Relaxed point defects in MgBeTe2 (I-42d)

Each is one defect in a periodic cell, named by the atoms that it adds and removes. Nearby atoms may have rearranged, and its site needn't be the most stable one. Unless it was free, the lattice is the bulk crystal's, which may come from another functional.

Be in place of one Te atom (Be13Mg12Te23, charge +4), relaxed in r2SCAN+rVV10:
48
Lattice="3.0653 -9.1959 -5.8393 3.0653 9.1959 -5.8393 9.1959 -3.0653 5.8393" pbc="T T T"
Mg 6.045 -3.128 -8.875
Be 9.359 -0.393 -8.368
Mg 5.732 3.316 -8.388
Te 4.454 -4.845 -7.298
Te 7.487 -1.327 -7.321
Te 4.5 1.179 -7.27
Be 6.307 -5.795 -6.248
Mg 9.114 -2.976 -5.81
Be 6.059 -0.008 -5.806
Be 6.06 6.075 -5.824
Be 9.143 -6.182 -5.717
Be 12.151 -0.011 -5.71
Mg 9.124 3.044 -5.729
Te 7.42 -4.784 -4.419
Te 4.844 -1.577 -4.368
Te 7.337 1.475 -4.374
Te 4.787 4.539 -4.441
Te 13.344 -4.666 -4.311
Te 10.911 -1.562 -4.32
Be 6.086 3.045 -3.062
Mg 2.934 -0.114 -3.021
Be 12.123 -3.099 -2.874
Mg 9.14 0.003 -2.892
Be 12.157 3.072 -2.867
Be 6.006 -2.946 -2.784
Mg 9.168 -6.229 -2.685
Te 4.564 1.774 -1.523
Te 7.528 4.315 -1.471
Te 10.607 -10.432 -1.372
Te 7.549 -7.974 -1.356
Te 4.609 -4.351 -1.414
Te 10.637 -4.347 -1.374
Te 1.506 -1.829 -1.433
Te 7.648 -1.841 -1.446
Te 10.646 1.795 -1.428
Mg 11.839 5.799 -0.265
Mg 6.051 -0.151 -0.022
Mg 12.134 -0.056 -0.005
Be 9.129 3.043 -0.02
Mg 12.171 -6.122 0.089
Be 9.087 -3.12 0.073
Te 4.168 -1.493 1.447
Te 7.715 1.564 1.373
Te 10.34 -7.63 1.491
Te 10.356 -1.547 1.488
Te 7.816 -4.591 1.551
Mg 6.045 -2.959 2.87
Be 9.202 -0.207 3.079

Be in place of one Te atom (Be13Mg12Te23, charge -2), loosely relaxed in r2SCAN+rVV10:
48
Lattice="3.0653 -9.1959 -5.8393 3.0653 9.1959 -5.8393 9.1959 -3.0653 5.8393" pbc="T T T"
Mg 6.079 -3.051 -8.746
Be 8.9 0.343 -8.482
Te 4.692 1.256 -7.375
Te 4.596 -4.892 -7.266
Te 7.626 -1.319 -7.178
Mg 9.187 -3.098 -5.758
Be 6.06 -0.04 -5.802
Be 6.057 -6.388 -5.724
Mg 3.283 -8.96 -5.621
Be 5.448 -8.094 -4.602
Te 7.367 -4.615 -4.365
Te 13.533 -4.587 -4.438
Te 7.4 1.545 -4.415
Te 4.829 4.654 -4.448
Te 11.013 -1.561 -4.341
Te 4.787 -1.531 -4.327
Mg 3.845 -6.976 -3.214
Be 6.145 3.131 -3.015
Mg 9.117 -6.145 -2.885
Be 6.089 -3.103 -2.906
Be 12.294 -3.118 -2.902
Mg 3.016 0.049 -2.855
Mg 9.16 -0.024 -2.943
Te 4.517 -4.427 -1.562
Te 4.633 1.903 -1.561
Te 7.664 4.443 -1.556
Te 10.72 -10.477 -1.511
Te 1.398 -1.773 -1.527
Te 10.685 1.793 -1.501
Te 10.722 -4.359 -1.431
Te 7.603 -1.785 -1.432
Te 7.72 -7.954 -1.317
Be 2.968 -3.029 -0.148
Mg 12.312 -0.01 -0.112
Be 9.174 3.126 -0.052
Mg 6.123 -6.087 -0.049
Be 9.182 -3.054 -0.002
Mg 6.042 0.09 -0.044
Be 9.293 -9.207 0.071
Mg 12.215 -6.208 0.059
Te 3.965 -1.181 1.32
Te 10.473 -1.48 1.417
Te 7.879 1.588 1.421
Te 7.864 -4.541 1.454
Te 10.583 -7.802 1.592
Be 9.189 -6.182 2.838
Mg 5.974 -2.829 2.769
Be 9.174 0.049 2.909

Be in place of one Te atom (Be13Mg12Te23, charge -4), loosely relaxed in r2SCAN+rVV10:
48
Lattice="3.0653 -9.1959 -5.8393 3.0653 9.1959 -5.8393 9.1959 -3.0653 5.8393" pbc="T T T"
Mg 6.363 0.022 -11.288
Mg 6.183 -3.165 -8.85
Te 7.687 -1.343 -7.396
Te 4.755 1.285 -7.44
Te 4.517 -4.761 -7.35
Mg 9.259 -3.116 -5.933
Be 6.132 -0.104 -5.897
Mg 3.12 2.872 -5.839
Be 5.849 -6.144 -5.728
Mg 3.156 -2.989 -5.679
Mg 7.648 -8.148 -4.886
Be 5.158 -7.84 -4.821
Te 7.567 1.468 -4.523
Te 4.936 4.509 -4.52
Te 13.514 -4.69 -4.417
Te 7.475 -4.563 -4.4
Te 11.028 -1.561 -4.42
Te 4.893 -1.42 -4.265
Be 5.713 -9.319 -3.482
Mg 3.651 -6.466 -3.533
Be 6.311 3.034 -3.095
Be 12.346 -3.081 -2.933
Be 6.236 -2.995 -2.916
Mg 9.142 -0.15 -2.877
Be 12.305 2.911 -2.947
Mg 9.298 -6.02 -2.828
Te 4.627 -4.45 -1.659
Te 7.767 -7.997 -1.593
Te 4.795 1.936 -1.639
Te 7.795 4.322 -1.57
Te 10.78 -10.541 -1.456
Te 1.475 -1.903 -1.513
Mg 2.306 0.842 -1.538
Te 10.832 -4.261 -1.371
Te 10.733 1.648 -1.445
Te 7.611 -1.755 -1.293
Mg 6.228 -6.172 -0.207
Be 3.094 -3.163 -0.199
Be 9.278 -9.186 -0.062
Be 9.208 -3.016 0.035
Be 9.137 2.953 -0.02
Te 4.356 -1.741 1.34
Te 7.989 -4.714 1.401
Te 7.707 1.495 1.371
Te 10.578 -7.777 1.479
Te 10.478 -1.537 1.608
Mg 6.249 -3.061 2.804
Be 9.068 0.067 2.866

Be in place of one Te atom (Be13Mg12Te23, charge +3, atomic moments summing to 0.2 μB), relaxed in r2SCAN+rVV10:
48
Lattice="3.0653 -9.1959 -5.8393 3.0653 9.1959 -5.8393 9.1959 -3.0653 5.8393" pbc="T T T"
Mg 6.134 0.162 -11.41
Mg 6.093 2.86 -8.961
Mg 6.01 -3.105 -8.869
Be 9.329 -0.399 -8.43
Te 4.427 -4.827 -7.317
Te 7.484 -1.333 -7.305
Te 4.538 1.225 -7.317
Be 6.182 -5.869 -6.168
Be 6.015 6.045 -5.887
Mg 9.113 -2.967 -5.794
Be 6.023 0.004 -5.818
Mg 9.061 3.067 -5.784
Be 9.101 -6.171 -5.722
Be 12.174 0.017 -5.732
Te 7.385 -4.779 -4.416
Te 13.42 -4.573 -4.377
Te 4.805 -1.569 -4.365
Te 7.311 1.48 -4.359
Te 4.761 4.547 -4.416
Te 10.92 -1.548 -4.32
Mg 2.863 -0.15 -2.995
Be 6.043 3.04 -3.039
Be 12.166 -3.103 -2.877
Mg 9.123 -0.007 -2.89
Be 5.944 -2.989 -2.772
Be 12.167 3.089 -2.822
Mg 9.141 -6.218 -2.672
Te 4.472 -4.455 -1.543
Te 4.517 1.757 -1.474
Te 7.518 -7.986 -1.375
Te 10.639 -4.335 -1.392
Te 7.602 -1.851 -1.449
Te 10.63 1.795 -1.429
Te 7.503 4.307 -1.445
Te 10.64 -10.462 -1.346
Te 1.402 -1.738 -1.317
Mg 12.178 -0.043 -0.055
Mg 6.042 -0.154 0.022
Be 9.178 3.093 -0.014
Mg 12.124 -6.135 0.096
Be 9.083 -3.108 0.063
Te 7.737 1.598 1.387
Te 7.825 -4.634 1.512
Te 4.209 -1.6 1.465
Te 10.355 -1.52 1.47
Te 10.371 -7.666 1.56
Mg 6.126 -3.015 2.936
Be 9.123 -0.152 3.032

Be in place of one Te atom (Be13Mg12Te23, charge +1, atomic moments summing to 0.6 μB), loosely relaxed in r2SCAN+rVV10:
48
Lattice="3.0653 -9.1959 -5.8393 3.0653 9.1959 -5.8393 9.1959 -3.0653 5.8393" pbc="T T T"
Mg 6.096 -3.104 -8.763
Be 9.119 -0.092 -8.517
Te 4.667 1.254 -7.363
Te 4.545 -4.904 -7.314
Te 7.609 -1.365 -7.203
Be 6.013 -6.245 -5.927
Mg 3.105 3.08 -5.912
Mg 3.12 -9.09 -5.802
Be 6.102 -0.016 -5.813
Be 12.258 -0.013 -5.806
Mg 9.158 3.087 -5.799
Mg 9.146 -3.172 -5.748
Be 5.676 -7.95 -4.419
Te 7.264 -4.757 -4.351
Te 13.574 -4.56 -4.397
Te 4.827 -1.562 -4.398
Te 10.975 -1.561 -4.385
Te 7.37 1.527 -4.366
Te 4.857 4.632 -4.407
Mg 3.177 -6.203 -3.01
Mg 3.043 0.015 -2.996
Be 6.126 3.109 -2.95
Mg 9.187 -6.164 -2.911
Be 6.084 -3.099 -2.938
Be 12.27 -3.071 -2.936
Mg 9.192 -0.002 -2.929
Te 10.734 -10.43 -1.461
Te 4.557 -4.341 -1.468
Te 10.717 -4.333 -1.493
Te 7.639 -1.827 -1.503
Te 1.507 -1.721 -1.466
Te 4.573 1.803 -1.52
Te 10.726 1.815 -1.483
Te 7.652 4.377 -1.487
Te 7.623 -7.928 -1.417
Mg 6.173 0.048 -0.086
Mg 12.224 -6.141 -0.025
Be 9.188 -3.06 -0.039
Be 2.999 -3.02 -0.035
Be 9.221 3.114 -0.046
Te 7.908 -4.559 1.447
Te 10.462 -1.502 1.386
Te 4.215 -1.342 1.4
Te 7.932 1.576 1.413
Te 10.482 -7.684 1.483
Be 9.167 -6.092 2.922
Mg 6.094 -2.991 2.898
Be 9.177 0.006 2.856

Be in place of one Te atom (Be13Mg12Te23, charge -1, atomic moments summing to 0.4 μB), loosely relaxed in r2SCAN+rVV10:
48
Lattice="3.0653 -9.1959 -5.8393 3.0653 9.1959 -5.8393 9.1959 -3.0653 5.8393" pbc="T T T"
Mg 6.084 -3.04 -8.755
Be 8.925 0.272 -8.43
Te 4.698 1.255 -7.367
Te 4.564 -4.889 -7.316
Te 7.624 -1.339 -7.154
Mg 3.125 3.078 -5.953
Be 5.929 -6.419 -5.872
Mg 3.308 -8.914 -5.784
Be 6.058 -0.047 -5.789
Mg 9.145 -3.155 -5.724
Be 12.326 0.006 -5.749
Be 5.468 -8.106 -4.533
Te 13.601 -4.519 -4.46
Te 7.279 -4.725 -4.384
Te 4.789 -1.573 -4.358
Te 10.987 -1.572 -4.351
Te 7.381 1.537 -4.387
Te 4.835 4.664 -4.428
Mg 3.871 -6.9 -3.024
Be 6.13 3.13 -2.992
Mg 9.126 -6.144 -2.894
Be 6.078 -3.134 -2.924
Be 12.305 -3.098 -2.921
Mg 3.024 0.026 -2.941
Mg 9.166 -0.019 -2.929
Te 4.592 1.863 -1.576
Te 10.713 -10.424 -1.512
Te 4.53 -4.413 -1.51
Te 10.729 -4.356 -1.46
Te 1.446 -1.763 -1.526
Te 7.599 -1.81 -1.462
Te 10.7 1.808 -1.502
Te 7.654 4.431 -1.532
Te 7.697 -7.924 -1.307
Be 2.974 -3.014 -0.103
Mg 6.081 0.089 -0.075
Be 9.218 3.156 -0.058
Mg 12.187 -6.218 0.042
Mg 6.126 -6.075 0.033
Be 9.189 -3.05 -0.027
Te 10.469 -1.473 1.389
Te 4.007 -1.166 1.362
Te 7.895 1.618 1.392
Te 7.895 -4.524 1.473
Te 10.582 -7.807 1.604
Mg 6 -2.867 2.82
Be 9.198 -6.173 2.853
Be 9.16 0.062 2.856

Be in place of one Te atom (Be13Mg12Te23, charge -3, atomic moments summing to 0.4 μB), relaxed in r2SCAN+rVV10:
48
Lattice="3.0653 -9.1959 -5.8393 3.0653 9.1959 -5.8393 9.1959 -3.0653 5.8393" pbc="T T T"
Mg 6.292 0.129 -11.311
Mg 6.172 -3.107 -8.85
Te 4.578 -4.81 -7.371
Te 7.686 -1.297 -7.382
Te 4.705 1.252 -7.382
Be 6.176 -6.249 -6.005
Mg 9.233 -3.095 -5.926
Be 6.123 -0.117 -5.858
Mg 3.092 2.922 -5.837
Mg 3.183 -3.055 -5.694
Be 5.247 -7.803 -4.807
Te 7.538 1.474 -4.501
Te 4.912 4.539 -4.507
Te 7.467 -4.633 -4.444
Te 13.506 -4.649 -4.425
Te 10.999 -1.567 -4.398
Te 4.878 -1.463 -4.266
Mg 3.494 -6.608 -3.368
Be 5.931 -9.133 -3.227
Be 6.3 3.076 -3.106
Be 6.208 -3.053 -2.953
Be 12.31 -3.096 -2.923
Mg 9.118 -0.143 -2.858
Be 12.302 2.935 -2.931
Mg 9.295 -6.02 -2.834
Te 4.595 -4.485 -1.67
Mg 2.267 0.845 -1.653
Te 4.806 1.855 -1.698
Te 7.736 -8.005 -1.58
Te 7.765 4.354 -1.573
Te 10.756 -10.518 -1.477
Te 1.46 -1.854 -1.461
Te 10.715 1.68 -1.452
Te 10.836 -4.305 -1.358
Te 7.599 -1.822 -1.332
Mg 6.195 -6.168 -0.173
Be 3.085 -3.146 -0.182
Be 9.249 -9.217 -0.03
Be 9.199 -3.053 0.013
Be 9.134 2.998 -0.037
Mg 4.735 1.034 0.932
Te 7.985 -4.723 1.401
Te 4.337 -1.691 1.352
Te 7.723 1.515 1.365
Te 10.578 -7.797 1.492
Te 10.451 -1.535 1.569
Mg 6.238 -3.054 2.78
Be 9.079 0.073 2.851
